Relaxed point defects in Fe4AlSi3 (P4/mmm)

Each is one defect in a periodic cell, named by the atoms that it adds and removes. Nearby atoms may have rearranged, and its site needn't be the most stable one. Unless it was free, the lattice is the bulk crystal's, which may come from another functional.

One interstitial Cu atom (Al8CuFe32Si24, net moment 0.3 μB), relaxed in r2SCAN with the lattice free:
65
Lattice="7.8572 -0.0079 5.5889 7.8355 -0.0069 -5.5585 0.0035 7.8792 5.573" pbc="T T T"
Fe 5.903 0.028 -4.123
Fe 7.856 1.991 -4.055
Fe 6.214 1.013 -1.49
Fe 5.94 3.891 -1.456
Fe 9.854 0.048 -1.446
Cu 8.142 2.116 -1.401
Al 11.81 0.016 -0.006
Al 3.956 0.066 -0.03
Al 7.896 4.019 0.016
Si 9.929 2.009 0.054
Si 5.813 2.112 0.247
Fe 2.004 0.043 1.423
Fe 5.931 0.032 1.438
Fe 9.838 0.036 1.419
Fe 3.947 2.008 1.438
Fe 7.886 1.991 1.423
Fe 11.749 2.007 1.379
Fe 5.924 3.933 1.398
Fe 1.993 3.962 1.421
Fe 9.842 3.965 1.424
Fe 7.927 5.929 1.381
Si 13.584 2.166 2.484
Si 5.984 5.767 2.459
Si 2.103 2.008 2.708
Si 3.972 0.028 2.778
Si 7.893 0.039 2.79
Si 11.765 0.056 2.776
Si 5.933 2.006 2.816
Si 9.829 2.004 2.789
Si 3.944 3.972 2.773
Si 7.918 3.95 2.785
Si 11.766 3.992 2.79
Si 9.864 5.925 2.787
Si 7.918 7.786 2.751
Fe 5.932 0.037 4.131
Fe 9.836 0.044 4.131
Fe 3.985 2.008 4.123
Fe 7.872 2.005 4.139
Fe 11.759 2.033 4.111
Fe 1.998 3.963 4.111
Fe 5.929 4.042 4.12
Fe 9.853 3.952 4.134
Fe 3.825 5.922 4.1
Fe 7.978 5.889 4.121
Fe 11.828 5.933 4.139
Fe 5.755 6.95 4.133
Si 5.933 2 5.514
Al 3.954 3.992 5.544
Si 13.765 5.941 5.525
Al 7.891 0.047 5.573
Si 9.846 2.001 5.56
Al 7.914 3.943 5.572
Al 11.79 3.974 5.562
Si 9.859 5.924 5.557
Si 2.001 5.95 5.554
Al 7.896 7.837 5.569
Si 5.999 5.811 5.853
Fe 5.934 3.997 6.989
Fe 3.956 5.947 7.015
Fe 7.927 5.938 7.031
Fe 11.793 5.924 6.981
Si 7.919 4.052 8.326
Si 9.835 5.945 8.342
Si 5.929 5.946 8.396
Fe 7.879 5.945 9.709
